Relaxed structures from a DFT study of interstitial C at the coincidence interface of Si-terminated CoSi2(111) with Ti(0001)

They can include metastable forms and reference structures, such as a clean host or a free molecule. Learned potentials proposed many of the starting structures, and made any amorphous part.

A periodic cell (CCo35Si70Ti48), relaxed in r2SCAN with the first 33 atoms held:
154
Lattice="9.3964 3.255 0 -7.5171 6.51 0 0 0 24.5495" pbc="T T T"
Ti -2.582 3.976 19.993
Ti -0.262 5.551 19.993
Ti -2.786 6.772 19.993
Ti 3.938 2.813 20.149
Ti 2.344 4.962 20.149
Ti 5.002 5.268 20.149
Ti 0.181 2.94 20.342
Ti -5.064 4.898 20.342
Ti -0.746 8.461 20.342
Ti 1.876 1.006 20.948
Ti 7.598 4.386 20.948
Ti 1.81 7.652 20.948
Si 1.96 3.298 22.224
Si 5.571 3.313 22.224
Si 3.753 6.433 22.224
Si 0.003 0.008 22.316
Si -1.723 3.297 22.284
Si -3.803 6.368 22.284
Si -0.104 6.634 22.284
Co 3.776 2.086 22.809
Co -1.877 5.433 22.825
Co 1.795 5.466 22.809
Co 5.712 5.491 22.809
Co 0.103 2.148 22.915
Co -5.711 5.361 22.915
Co -0.022 8.79 22.915
Si -3.765 4.341 23.73
Si 0.013 4.343 23.73
Si 3.761 4.348 23.66
Si -1.878 7.614 23.73
Si 1.922 1.044 23.759
Si 7.541 4.407 23.759
Si 1.82 7.592 23.759
Si 3.779 2.152 0.639
Si -1.866 5.417 0.639
Si 1.881 5.418 0.638
Si 5.659 5.427 0.639
Si 0.038 2.165 0.685
Si -5.631 5.396 0.686
Si 0 8.688 0.684
Co 1.917 1.069 1.45
Co -3.738 4.327 1.439
Co 0.013 4.335 1.437
Co 3.774 4.331 1.371
Co 7.529 4.348 1.449
Co -1.868 7.579 1.437
Co 1.88 7.568 1.45
Si 1.903 3.246 2.201
Si 5.647 3.244 2.198
Si -1.86 3.252 2.213
Si -7.497 6.495 2.205
Si -3.73 6.487 2.216
Si 0.007 6.49 2.213
Si 3.776 6.488 2.205
Si 1.917 1.053 3.743
Si -3.727 4.302 3.741
Si 0.034 4.307 3.738
Si 3.788 4.311 3.706
Si 7.55 4.306 3.742
Si -1.849 7.561 3.737
Si 1.911 7.563 3.745
Co -1.841 3.211 4.507
Co 1.916 3.223 4.499
Co 5.665 3.221 4.495
Co -7.478 6.478 4.497
Co -3.726 6.47 4.51
Co 0.037 6.473 4.508
Co 3.787 6.47 4.507
Si 0.037 8.645 5.246
Si 0.042 2.129 5.275
Si 3.793 2.131 5.261
Si -5.603 5.383 5.273
Si -1.842 5.379 5.252
Si 1.915 5.381 5.287
Si 5.67 5.384 5.268
Si -1.826 3.178 6.799
Si 1.926 3.201 6.796
Si 5.686 3.198 6.795
Si -3.701 6.446 6.799
Si 0.058 6.443 6.8
Si -7.46 6.46 6.788
Si 3.8 6.454 6.805
Co -1.815 5.336 7.544
Co 0.07 8.624 7.535
Co 0.06 2.108 7.583
Co 3.798 2.106 7.566
Co -5.588 5.379 7.581
Co 1.923 5.356 7.614
Co 5.683 5.365 7.575
Si -3.714 4.285 8.33
Si 3.811 4.276 8.331
Si 7.577 4.28 8.345
Si -1.808 7.52 8.269
Si 1.941 7.526 8.346
Si 1.918 1.031 8.381
Si 0.052 4.251 8.388
Si 3.802 2.103 9.801
Si -1.807 5.283 9.787
Si -5.62 5.391 9.823
Si 5.698 5.388 9.827
Si 0.132 8.597 9.782
Si 0.068 2.082 9.859
Si 1.95 5.3 9.883
Co -1.738 7.464 10.538
Co 3.853 4.223 10.698
Co 7.599 4.242 10.681
Co -3.743 4.32 10.672
Co 1.971 7.543 10.712
Co 1.944 1.059 10.787
Co -0.026 4.181 10.777
Si 5.736 3.143 11.042
Si -3.631 6.496 11.093
Si 0.164 6.327 11.238
Si -2.043 3.177 11.429
Si 3.84 6.382 11.357
Si 1.956 3.199 11.489
Si 1.894 9.658 11.482
Ti -5.313 5.466 12.549
Ti 4.373 1.889 12.74
Ti -0.26 2.17 12.738
Ti -1.845 5.611 12.692
Ti -0.302 8.312 12.667
Ti 6.442 4.406 13.144
Ti 3.534 4.515 13.324
Ti 0.774 4.67 13.345
Ti 2.092 6.984 13.283
Ti -3.939 3.477 13.476
Ti 2.005 1.575 13.589
C -1.746 7.37 13.927
Ti 1.796 9.417 14.137
Ti -3.293 6.57 15.097
Ti -1.892 4.009 15.218
Ti -0.375 6.364 15.18
Ti 6.109 2.421 15.285
Ti -5.366 4.739 15.433
Ti 0.597 3.179 15.543
Ti 3.241 2.86 15.606
Ti 7.843 4.588 15.575
Ti 5.137 4.925 15.604
Ti 2.453 5.74 15.636
Ti 1.292 0.748 16.197
Ti 1.432 8.49 16.402
Ti -3.736 3.498 17.459
Ti 4.753 1.725 17.607
Ti 0.86 4.906 17.586
Ti -1.875 5.523 17.614
Ti -1.051 2.752 17.875
Ti 3.7 4.368 17.892
Ti -4.676 6.12 17.944
Ti 0.036 7.492 18.026
Ti 6.612 3.833 18.121
Ti 2.927 7.086 18.136
Ti 1.926 2.294 18.273
Ti -0.003 0.051 18.964

A periodic cell (CCo35Si70Ti48), relaxed in r2SCAN with the first 33 atoms held:
154
Lattice="9.3964 3.255 0 -7.5171 6.51 0 0 0 24.5495" pbc="T T T"
Ti -2.582 3.976 19.993
Ti -0.262 5.551 19.993
Ti -2.786 6.772 19.993
Ti 3.938 2.813 20.149
Ti 2.344 4.962 20.149
Ti 5.002 5.268 20.149
Ti 0.181 2.94 20.342
Ti -5.064 4.898 20.342
Ti -0.746 8.461 20.342
Ti 1.876 1.006 20.948
Ti 7.598 4.386 20.948
Ti 1.81 7.652 20.948
Si 1.96 3.298 22.224
Si 5.571 3.313 22.224
Si 3.753 6.433 22.224
Si 0.003 0.008 22.316
Si -1.723 3.297 22.284
Si -3.803 6.368 22.284
Si -0.104 6.634 22.284
Co 3.776 2.086 22.809
Co -1.877 5.433 22.825
Co 1.795 5.466 22.809
Co 5.712 5.491 22.809
Co 0.103 2.148 22.915
Co -5.711 5.361 22.915
Co -0.022 8.79 22.915
Si -3.765 4.341 23.73
Si 0.013 4.343 23.73
Si 3.761 4.348 23.66
Si -1.878 7.614 23.73
Si 1.922 1.044 23.759
Si 7.541 4.407 23.759
Si 1.82 7.592 23.759
Si 3.764 2.166 0.638
Si -1.879 5.432 0.64
Si 1.867 5.432 0.639
Si 5.645 5.441 0.639
Si 0.023 2.181 0.686
Si -5.646 5.409 0.686
Si -0.014 8.705 0.686
Co -3.753 4.343 1.44
Co 3.758 4.346 1.371
Co -0.002 4.353 1.438
Co -1.885 7.598 1.438
Co 1.9 1.084 1.45
Co 7.513 4.367 1.451
Co 1.862 7.585 1.45
Si -0.001 0.005 2.209
Si -1.879 3.273 2.217
Si 1.884 3.264 2.201
Si 5.629 3.265 2.2
Si -3.75 6.506 2.214
Si -0.014 6.511 2.216
Si 3.757 6.507 2.202
Si 1.877 1.088 3.745
Si -3.763 4.341 3.742
Si -0.003 4.348 3.739
Si 3.751 4.347 3.705
Si 7.514 4.35 3.746
Si -1.888 7.605 3.74
Si 1.869 7.6 3.745
Co -0.004 0.004 4.503
Co -1.879 3.259 4.514
Co 1.877 3.259 4.499
Co 5.627 3.268 4.499
Co -3.765 6.509 4.509
Co -0.01 6.518 4.511
Co 3.749 6.51 4.5
Si -0.001 2.169 5.272
Si 3.753 2.172 5.264
Si -5.645 5.425 5.27
Si -1.887 5.427 5.275
Si 1.87 5.424 5.265
Si 5.63 5.432 5.273
Si -0.009 8.689 5.26
Si -1.885 3.263 6.807
Si 1.867 3.252 6.798
Si 5.627 3.27 6.797
Si 9.392 3.255 6.796
Si -3.763 6.51 6.801
Si -0.022 6.515 6.802
Si 3.739 6.513 6.798
Co -0.012 2.163 7.575
Co 3.753 2.164 7.57
Co -5.639 5.428 7.571
Co -1.891 5.426 7.58
Co 1.842 5.424 7.572
Co 5.63 5.451 7.585
Co -0.011 8.686 7.555
Si 3.747 4.344 8.275
Si 1.878 7.601 8.341
Si 1.865 1.087 8.364
Si -0.031 4.318 8.369
Si 7.498 4.342 8.354
Si -3.772 4.364 8.387
Si -1.876 7.593 8.351
Si -0.037 2.12 9.836
Si 3.756 2.163 9.825
Si -1.905 5.413 9.837
Si 1.867 5.4 9.817
Si -5.644 5.458 9.826
Si 5.628 5.463 9.846
Si 0.025 8.691 9.792
Co 3.728 4.354 10.574
Co 1.837 1.099 10.721
Co -0.101 4.238 10.725
Co 7.483 4.294 10.701
Co -1.805 7.58 10.689
Co 1.909 7.614 10.676
Co -3.778 4.461 10.772
Si 0.125 6.353 11.208
Si 1.887 3.287 11.302
Si 5.531 3.284 11.299
Si 3.779 6.471 11.324
Si -2.084 3.198 11.414
Si 9.361 3.244 11.44
Si -3.699 6.738 11.41
Ti -0.171 8.416 12.486
Ti -5.436 5.478 12.595
Ti -0.149 2.277 12.656
Ti -1.809 5.493 12.705
C 0.085 6.408 13.092
Ti 3.779 4.42 13.214
Ti 2.312 1.652 13.313
Ti 6.8 4.411 13.31
Ti 2.11 6.97 13.297
Ti 1.002 4.553 13.418
Ti 4.911 1.827 13.485
Ti -3.901 3.432 13.451
Ti 1.801 9.566 14.167
Ti -0.342 6.424 15.13
Ti -1.759 3.93 15.2
Ti -3.169 6.272 15.223
Ti -5.256 4.626 15.425
Ti 6.597 2.482 15.488
Ti 0.645 2.948 15.465
Ti 3.267 2.947 15.526
Ti 5.254 4.803 15.591
Ti 2.635 5.683 15.58
Ti 1.778 0.692 15.896
Ti -1.418 1.309 15.876
Ti 1.699 8.491 16.429
Ti -3.644 3.421 17.431
Ti 0.927 4.856 17.48
Ti -2.764 8.14 17.454
Ti -1.783 5.454 17.66
Ti 3.717 4.306 17.895
Ti -1.046 2.742 18.006
Ti -4.605 6.044 17.96
Ti 0.108 7.476 18.02
Ti 1.93 2.18 18.213
Ti 6.592 3.784 18.183
Ti 2.971 6.965 18.161
Ti 0.001 0.038 18.983

A periodic cell (CCo35Si70Ti48), relaxed in r2SCAN with the first 33 atoms held:
154
Lattice="9.3964 3.255 0 -7.5171 6.51 0 0 0 24.5495" pbc="T T T"
Ti -2.582 3.976 19.993
Ti -0.262 5.551 19.993
Ti -2.786 6.772 19.993
Ti 3.938 2.813 20.149
Ti 2.344 4.962 20.149
Ti 5.002 5.268 20.149
Ti 0.181 2.94 20.342
Ti -5.064 4.898 20.342
Ti -0.746 8.461 20.342
Ti 1.876 1.006 20.948
Ti 7.598 4.386 20.948
Ti 1.81 7.652 20.948
Si 1.96 3.298 22.224
Si 5.571 3.313 22.224
Si 3.753 6.433 22.224
Si 0.003 0.008 22.316
Si -1.723 3.297 22.284
Si -3.803 6.368 22.284
Si -0.104 6.634 22.284
Co 3.776 2.086 22.809
Co -1.877 5.433 22.825
Co 1.795 5.466 22.809
Co 5.712 5.491 22.809
Co 0.103 2.148 22.915
Co -5.711 5.361 22.915
Co -0.022 8.79 22.915
Si -3.765 4.341 23.73
Si 0.013 4.343 23.73
Si 3.761 4.348 23.66
Si -1.878 7.614 23.73
Si 1.922 1.044 23.759
Si 7.541 4.407 23.759
Si 1.82 7.592 23.759
Si 3.776 2.179 0.635
Si -1.868 5.445 0.637
Si 1.879 5.445 0.636
Si 5.657 5.455 0.638
Si 0.036 2.194 0.683
Si -5.633 5.424 0.683
Si -0.003 8.719 0.683
Co 1.915 1.101 1.447
Co -3.74 4.359 1.435
Co 0.012 4.368 1.434
Co 3.772 4.362 1.367
Co 7.526 4.384 1.448
Co -1.872 7.612 1.435
Co 1.876 7.603 1.447
Si 0.015 0.024 2.201
Si -1.862 3.292 2.207
Si 1.902 3.283 2.194
Si 5.645 3.283 2.192
Si -3.734 6.525 2.211
Si 0.002 6.53 2.208
Si 3.772 6.526 2.193
Si 1.908 1.124 3.739
Si -3.732 4.379 3.734
Si 0.03 4.384 3.734
Si 3.784 4.382 3.699
Si 7.545 4.386 3.74
Si -1.858 7.639 3.734
Si 1.9 7.637 3.739
Co 0.027 0.043 4.493
Co -1.847 3.3 4.5
Co 1.914 3.298 4.489
Co 5.662 3.304 4.487
Co -3.733 6.548 4.505
Co 3.781 6.55 4.488
Co 0.023 6.556 4.501
Si 0.034 2.214 5.253
Si 3.791 2.214 5.256
Si -5.613 5.466 5.256
Si -1.851 5.469 5.261
Si 1.906 5.467 5.255
Si 5.664 5.473 5.252
Si 0.026 8.728 5.253
Si 0.037 0.064 6.784
Si -1.834 3.321 6.789
Si 1.929 3.313 6.785
Si 5.679 3.324 6.784
Si -3.716 6.566 6.794
Si 0.031 6.569 6.792
Si 3.791 6.575 6.786
Co 0.047 2.236 7.549
Co 0.038 8.742 7.55
Co 3.816 2.221 7.563
Co -5.602 5.495 7.554
Co -1.841 5.483 7.564
Co 1.906 5.487 7.559
Co 5.683 5.508 7.556
Si 1.926 1.156 8.343
Si 0.03 4.397 8.35
Si 3.801 4.404 8.265
Si 7.56 4.406 8.325
Si 1.926 7.664 8.337
Si -3.729 4.427 8.351
Si -1.818 7.646 8.358
Si 0.05 2.228 9.786
Si 3.841 2.213 9.824
Si -5.599 5.54 9.813
Si -1.837 5.498 9.817
Si 1.92 5.49 9.809
Si 5.68 5.533 9.804
Si 0.073 8.743 9.794
Co 3.832 4.409 10.566
Co 1.925 1.2 10.695
Co -0.015 4.357 10.708
Co 7.581 4.397 10.656
Co -3.754 4.514 10.713
Co -1.737 7.622 10.722
Co 1.958 7.705 10.676
Si 5.685 3.356 11.22
Si -2.024 3.298 11.291
Si 1.994 3.396 11.29
Si 3.789 6.549 11.295
Si 0.067 0.109 11.38
Si 0.224 6.443 11.357
Si -3.676 6.714 11.38
Ti -0.086 2.464 12.488
Ti 0.033 8.596 12.532
Ti -5.508 5.54 12.656
Ti -1.756 5.495 12.671
Ti 4.982 1.843 13.218
Ti 3.849 4.576 13.207
Ti 2.304 1.738 13.291
Ti -3.846 3.567 13.256
Ti 6.817 4.503 13.334
Ti 1.044 4.623 13.427
Ti 2.104 6.984 13.38
Ti -0.158 0.262 14.168
C 5.22 3.527 14.393
Ti -1.743 3.748 15.011
Ti -3.178 6.203 15.063
Ti -0.417 6.219 15.188
Ti 6.615 2.401 15.407
Ti 0.755 2.901 15.429
Ti 4.225 7.728 15.378
Ti 3.553 2.917 15.523
Ti 2.68 5.57 15.626
Ti 5.582 5.041 15.727
Ti -5.619 7.142 15.82
Ti 1.705 8.101 15.977
Ti -0.939 0.924 16.46
Ti 0.776 4.842 17.456
Ti -2.762 8.038 17.534
Ti -1.979 5.378 17.575
Ti 5.321 6.77 17.794
Ti 3.699 4.372 17.885
Ti -0.051 7.504 17.866
Ti -1.222 2.738 17.99
Ti 1.79 2.242 18.143
Ti -4.737 6.174 18.069
Ti 6.447 3.72 18.152
Ti 2.647 7.066 18.315
Ti -0.036 0.05 19.008

A slab (CCo35Si70Ti48, net moment 16.8 μB), relaxed in r2SCAN with the first 33 atoms held:
154
Lattice="9.3964 3.255 0 -7.5171 6.51 0 0 0 35.7" pbc="T T F"
Ti -2.58 3.977 13.349
Ti -0.26 5.552 13.349
Ti -2.784 6.773 13.349
Ti 3.94 2.814 13.506
Ti 2.346 4.963 13.506
Ti 5.004 5.27 13.506
Ti 0.183 2.941 13.698
Ti -5.062 4.899 13.698
Ti -0.744 8.462 13.698
Ti 1.878 1.007 14.305
Ti 7.6 4.387 14.305
Ti 1.812 7.653 14.305
Si -1.721 3.299 15.64
Si 1.962 3.299 15.58
Si 5.573 3.314 15.58
Si -3.801 6.369 15.64
Si 3.755 6.434 15.58
Si -0.102 6.635 15.64
Si 0.005 0.009 15.672
Co 3.778 2.088 16.165
Co -1.875 5.434 16.181
Co 1.797 5.467 16.165
Co 5.714 5.493 16.165
Co 0.105 2.149 16.272
Co -5.709 5.362 16.272
Co -0.02 8.791 16.272
Si 3.763 4.349 17.016
Si 1.924 1.046 17.115
Si -3.763 4.343 17.086
Si 0.015 4.344 17.086
Si 7.544 4.408 17.115
Si -1.876 7.615 17.086
Si 1.822 7.593 17.115
Ti 4.736 1.713 6.339
Ti 0.016 7.664 6.314
Ti -1.865 5.448 6.411
Ti 3.759 4.387 6.537
Ti 1.002 4.839 6.468
Ti 5.552 6.576 6.514
Ti 1.874 2.112 6.62
Ti -0.944 2.692 6.568
Ti 6.619 3.949 6.55
Ti -4.779 6.025 6.558
Ti 2.698 7.118 6.686
Ti 9.336 3.263 6.862
C -1.521 7.147 7.538
Ti 0.619 3.307 8.743
Ti -2.212 3.802 8.725
Ti -0.243 6.039 8.722
Ti -3.127 6.581 8.733
Ti 6.302 2.265 8.775
Ti 3.379 2.773 8.772
Ti -5.019 4.386 8.784
Ti 5.344 4.894 8.772
Ti 2.547 5.49 8.809
Ti 1.545 0.625 9.021
Ti -1.279 1.125 9.017
Ti 1.653 8.211 9.142
Ti 4.769 1.747 11.057
Ti 3.759 4.345 11.119
Ti 0.977 4.756 11.078
Ti -1.879 5.422 11.114
Ti 5.497 6.553 11.088
Ti -0.025 7.571 11.223
Ti -0.986 2.736 11.278
Ti -4.675 5.998 11.263
Ti 1.915 2.118 11.479
Ti 6.613 3.856 11.46
Ti 2.729 7.056 11.512
Ti 9.39 3.254 12.135
Si 3.77 2.168 18.545
Si -1.874 5.434 18.546
Si 1.871 5.435 18.545
Si 5.65 5.445 18.545
Si 0.029 2.181 18.59
Si -5.643 5.413 18.59
Si -0.008 8.709 18.59
Co -3.748 4.348 19.35
Co 3.764 4.349 19.28
Co 1.907 1.086 19.363
Co 0.003 4.353 19.35
Co 7.518 4.371 19.363
Co -1.877 7.6 19.35
Co 1.867 7.588 19.363
Si 0.005 0.008 20.119
Si -1.873 3.276 20.13
Si 1.891 3.267 20.111
Si 5.636 3.268 20.111
Si -3.742 6.51 20.13
Si -0.007 6.513 20.13
Si 3.763 6.51 20.111
Si 3.764 4.35 21.619
Si 1.887 1.092 21.662
Si -3.753 4.346 21.656
Si 0.007 4.352 21.656
Si 7.522 4.354 21.662
Si -1.877 7.605 21.657
Si 1.88 7.603 21.662
Co 0.004 0.009 22.416
Co -1.871 3.265 22.428
Co 1.89 3.265 22.409
Co 5.638 3.267 22.409
Co -3.755 6.514 22.427
Co 0.002 6.521 22.427
Co 3.762 6.512 22.409
Si 0.01 2.178 23.174
Si 3.764 2.177 23.172
Si -5.637 5.427 23.174
Si -1.876 5.433 23.181
Si 1.883 5.431 23.172
Si 5.64 5.433 23.172
Si 0 8.692 23.175
Si 0.003 0.006 24.721
Si -1.876 3.262 24.729
Si 1.883 3.261 24.718
Si 5.64 3.261 24.718
Si -3.756 6.514 24.728
Si 0.001 6.516 24.728
Si 3.761 6.514 24.718
Co 0.005 2.176 25.476
Co 3.762 2.175 25.474
Co -5.636 5.427 25.476
Co -1.877 5.43 25.483
Co 1.881 5.429 25.474
Co 5.64 5.43 25.474
Co 0.001 8.687 25.477
Si 1.883 1.087 26.261
Si -3.756 4.342 26.264
Si 0.004 4.343 26.264
Si 3.762 4.343 26.259
Si 7.522 4.344 26.262
Si -1.876 7.6 26.264
Si 1.882 7.598 26.262
Si 0.002 2.174 27.779
Si 3.76 2.174 27.777
Si -5.637 5.428 27.779
Si -1.878 5.429 27.783
Si 1.881 5.43 27.778
Si 5.64 5.429 27.778
Si 0.002 8.685 27.779
Co 1.882 1.087 28.548
Co 3.761 4.343 28.546
Co 7.52 4.344 28.549
Co 1.88 7.597 28.55
Co -3.757 4.342 28.551
Co 0.003 4.342 28.551
Co -1.878 7.599 28.551
Si 0.002 0.003 29.204
Si -1.877 3.258 29.205
Si 1.882 3.257 29.202
Si 5.64 3.259 29.203
Si -3.757 6.512 29.205
Si 0.001 6.513 29.205
Si 3.76 6.512 29.203

A slab (CCo35Si70Ti48, net moment 8.4 μB), relaxed in r2SCAN with the first 33 atoms held:
154
Lattice="9.3964 3.255 0 -7.5171 6.51 0 0 0 35.7" pbc="T T F"
Ti -2.58 3.977 13.349
Ti -0.26 5.552 13.349
Ti -2.784 6.773 13.349
Ti 3.94 2.814 13.506
Ti 2.346 4.963 13.506
Ti 5.004 5.27 13.506
Ti 0.183 2.941 13.698
Ti -5.062 4.899 13.698
Ti -0.744 8.462 13.698
Ti 1.878 1.007 14.305
Ti 7.6 4.387 14.305
Ti 1.812 7.653 14.305
Si -1.721 3.299 15.64
Si 1.962 3.299 15.58
Si 5.573 3.314 15.58
Si -3.801 6.369 15.64
Si 3.755 6.434 15.58
Si -0.102 6.635 15.64
Si 0.005 0.009 15.672
Co 3.778 2.088 16.165
Co -1.875 5.434 16.181
Co 1.797 5.467 16.165
Co 5.714 5.493 16.165
Co 0.105 2.149 16.272
Co -5.709 5.362 16.272
Co -0.02 8.791 16.272
Si 3.763 4.349 17.016
Si 1.924 1.046 17.115
Si -3.763 4.343 17.086
Si 0.015 4.344 17.086
Si 7.544 4.408 17.115
Si -1.876 7.615 17.086
Si 1.822 7.593 17.115
Ti 0.449 5.175 5.93
Ti -5.026 5.597 6.075
Ti -0.971 2.683 6.309
C 1.011 3.303 6.334
Ti -2.18 5.402 6.339
Ti -0.259 7.858 6.444
Ti 6.308 3.909 6.518
Ti 4.583 1.728 6.654
Ti 2.938 4.128 6.685
Ti 5.284 6.532 6.755
Ti 2.33 6.877 6.828
Ti 1.891 1.525 6.898
Ti 1.76 9.557 7.05
Ti 0.56 3.382 8.479
Ti -0.544 6.145 8.534
Ti -3.473 6.453 8.583
Ti -2.224 3.897 8.663
Ti 5.025 4.771 8.746
Ti 7.85 4.548 8.756
Ti 3.948 7.867 8.802
Ti 6.198 2.292 8.851
Ti 3.199 2.647 8.967
Ti 2.39 5.569 9.136
Ti 1.346 8.158 9.305
Ti 1.086 0.692 9.505
Ti 5.422 6.551 10.914
Ti 0.764 4.667 10.977
Ti -1.956 5.454 11.044
Ti -2.793 8.119 11.034
Ti 3.786 4.272 11.183
Ti -4.707 6.027 11.238
Ti -1.085 2.626 11.277
Ti 0.011 7.398 11.34
Ti 6.572 3.805 11.397
Ti 2.772 7.113 11.533
Ti 1.91 2.163 11.621
Ti 1.886 9.755 12.247
Si 3.77 2.168 18.545
Si -1.874 5.434 18.546
Si 1.871 5.435 18.545
Si 5.65 5.446 18.545
Si 0.029 2.182 18.59
Si -5.643 5.413 18.59
Si -0.009 8.71 18.59
Co 3.764 4.349 19.281
Co -1.877 7.6 19.35
Co 1.906 1.087 19.363
Co -3.748 4.348 19.35
Co 0.003 4.354 19.35
Co 7.517 4.372 19.363
Co 1.867 7.589 19.363
Si 0.005 0.009 20.119
Si -1.873 3.277 20.13
Si 1.891 3.267 20.111
Si 5.636 3.268 20.111
Si -3.742 6.511 20.13
Si -0.007 6.513 20.13
Si 3.763 6.511 20.111
Si 3.764 4.35 21.62
Si 1.887 1.093 21.662
Si -3.753 4.347 21.657
Si 0.007 4.352 21.657
Si 7.522 4.354 21.662
Si -1.878 7.605 21.657
Si 1.88 7.604 21.663
Co 0.004 0.009 22.416
Co -1.871 3.265 22.428
Co 1.89 3.266 22.41
Co 5.638 3.268 22.409
Co -3.756 6.515 22.427
Co 0.002 6.521 22.427
Co 3.762 6.513 22.409
Si 0.01 2.178 23.175
Si 3.764 2.178 23.172
Si -5.637 5.427 23.175
Si -1.876 5.433 23.181
Si 1.883 5.431 23.172
Si 5.64 5.433 23.172
Si 0 8.692 23.175
Si 0.003 0.006 24.72
Si -1.876 3.262 24.729
Si 1.883 3.262 24.718
Si 5.64 3.262 24.718
Si -3.756 6.515 24.728
Si 0.001 6.516 24.728
Si 3.761 6.514 24.718
Co 0.005 2.176 25.477
Co 3.762 2.176 25.474
Co -5.636 5.428 25.477
Co -1.877 5.431 25.483
Co 1.881 5.43 25.475
Co 5.64 5.43 25.475
Co 0.001 8.687 25.477
Si 1.884 1.087 26.261
Si -3.756 4.342 26.265
Si 0.004 4.344 26.265
Si 3.762 4.344 26.259
Si 7.522 4.345 26.262
Si -1.876 7.6 26.264
Si 1.882 7.599 26.263
Si 0.002 2.175 27.779
Si 3.76 2.175 27.777
Si -5.637 5.429 27.779
Si -1.878 5.43 27.783
Si 1.881 5.431 27.778
Si 5.64 5.43 27.778
Si 0.002 8.686 27.779
Co 1.882 1.087 28.549
Co 3.761 4.343 28.546
Co 7.52 4.344 28.549
Co -3.757 4.342 28.552
Co 0.004 4.343 28.551
Co -1.878 7.599 28.551
Co 1.881 7.598 28.55
Si 0.002 0.003 29.205
Si -1.877 3.258 29.206
Si 1.882 3.257 29.202
Si 5.64 3.259 29.203
Si -3.756 6.513 29.205
Si 0.001 6.513 29.205
Si 3.76 6.513 29.203

A slab (Co35Si70Ti48, net moment 10.7 μB), relaxed in r2SCAN with the first 33 atoms held:
153
Lattice="9.3964 3.255 0 -7.5171 6.51 0 0 0 35.7" pbc="T T F"
Ti -2.58 3.977 13.349
Ti -0.26 5.552 13.349
Ti -2.784 6.773 13.349
Ti 3.94 2.814 13.506
Ti 2.346 4.963 13.506
Ti 5.004 5.27 13.506
Ti 0.183 2.941 13.698
Ti -5.062 4.899 13.698
Ti -0.744 8.462 13.698
Ti 1.878 1.007 14.305
Ti 7.6 4.387 14.305
Ti 1.812 7.653 14.305
Si -1.721 3.299 15.64
Si 1.962 3.299 15.58
Si 5.573 3.314 15.58
Si -3.801 6.369 15.64
Si 3.755 6.434 15.58
Si -0.102 6.635 15.64
Si 0.005 0.009 15.672
Co 3.778 2.088 16.165
Co -1.875 5.434 16.181
Co 1.797 5.467 16.165
Co 5.714 5.493 16.165
Co 0.105 2.149 16.272
Co -5.709 5.362 16.272
Co -0.02 8.791 16.272
Si 3.763 4.349 17.016
Si 1.924 1.046 17.115
Si -3.763 4.343 17.086
Si 0.015 4.344 17.086
Si 7.544 4.408 17.115
Si -1.876 7.615 17.086
Si 1.822 7.593 17.115
Ti 3.699 4.383 6.519
Ti -1.933 5.424 6.49
Ti 4.721 1.7 6.609
Ti 1.848 2.109 6.598
Ti -1.016 2.697 6.572
Ti 6.576 3.856 6.572
Ti 0.957 4.869 6.561
Ti -4.785 6.027 6.566
Ti 2.696 7.108 6.581
Ti 0.013 7.665 6.601
Ti 5.481 6.537 6.696
Ti -0.022 0.023 6.883
Ti 0.58 3.272 8.734
Ti -0.359 6.019 8.699
Ti -3.188 6.508 8.717
Ti 6.274 2.218 8.819
Ti 3.324 2.784 8.768
Ti -2.205 3.838 8.765
Ti -5.12 4.436 8.824
Ti 5.299 4.791 8.823
Ti 2.544 5.527 8.798
Ti 8.061 4.382 8.963
Ti 1.531 0.63 9.052
Ti 1.558 8.164 9.062
Ti 4.729 1.707 11.064
Ti 3.727 4.319 11.133
Ti 0.921 4.741 11.062
Ti -1.911 5.438 11.114
Ti 5.461 6.541 11.072
Ti -1.054 2.693 11.308
Ti -4.687 6.014 11.272
Ti -0.01 7.541 11.285
Ti 6.569 3.814 11.427
Ti 1.88 2.142 11.48
Ti 2.747 7.06 11.461
Ti 1.875 9.761 12.19
Si 3.77 2.167 18.545
Si -1.874 5.434 18.546
Si 1.871 5.435 18.545
Si 5.65 5.446 18.545
Si 0.029 2.181 18.59
Si -5.643 5.413 18.59
Si -0.008 8.709 18.59
Co -3.748 4.348 19.35
Co 3.764 4.349 19.281
Co 0.003 4.353 19.35
Co -1.877 7.6 19.35
Co 1.906 1.087 19.363
Co 7.517 4.371 19.363
Co 1.867 7.588 19.363
Si 0.005 0.008 20.119
Si -1.873 3.276 20.13
Si 1.891 3.267 20.111
Si 5.636 3.267 20.111
Si -3.743 6.51 20.13
Si -0.007 6.513 20.13
Si 3.763 6.51 20.111
Si 3.764 4.349 21.619
Si 1.887 1.092 21.662
Si -3.753 4.346 21.657
Si 0.007 4.352 21.656
Si 7.522 4.353 21.662
Si -1.878 7.605 21.657
Si 1.88 7.603 21.662
Co 0.004 0.008 22.416
Co -1.871 3.265 22.427
Co 1.89 3.265 22.409
Co 5.638 3.267 22.409
Co -3.755 6.514 22.427
Co 0.001 6.521 22.427
Co 3.762 6.512 22.409
Si 0.01 2.178 23.175
Si 3.764 2.177 23.172
Si -5.637 5.427 23.175
Si -1.876 5.432 23.181
Si 1.883 5.43 23.172
Si 5.64 5.433 23.172
Si 0 8.692 23.175
Si 0.003 0.006 24.72
Si -1.876 3.262 24.728
Si 1.883 3.261 24.718
Si 5.64 3.261 24.718
Si -3.756 6.514 24.728
Si 0.001 6.516 24.728
Si 3.761 6.514 24.718
Co 0.005 2.176 25.476
Co 3.761 2.175 25.474
Co -5.636 5.427 25.476
Co -1.877 5.43 25.483
Co 1.881 5.429 25.474
Co 5.64 5.43 25.474
Co 0.001 8.687 25.477
Si 1.883 1.087 26.261
Si -3.756 4.342 26.264
Si 0.004 4.343 26.264
Si 3.762 4.343 26.259
Si 7.522 4.344 26.262
Si -1.876 7.6 26.264
Si 1.882 7.598 26.263
Si 0.002 2.174 27.779
Si 3.76 2.174 27.777
Si -5.637 5.428 27.779
Si -1.878 5.429 27.783
Si 1.88 5.43 27.778
Si 5.64 5.429 27.778
Si 0.001 8.685 27.779
Co 1.882 1.087 28.548
Co 3.76 4.343 28.546
Co 7.52 4.343 28.549
Co 1.88 7.597 28.55
Co -3.757 4.342 28.551
Co 0.003 4.342 28.551
Co -1.878 7.599 28.551
Si 0.002 0.003 29.205
Si -1.877 3.258 29.205
Si 1.882 3.257 29.203
Si 5.64 3.259 29.203
Si -3.757 6.512 29.205
Si 0.001 6.513 29.205
Si 3.76 6.512 29.203
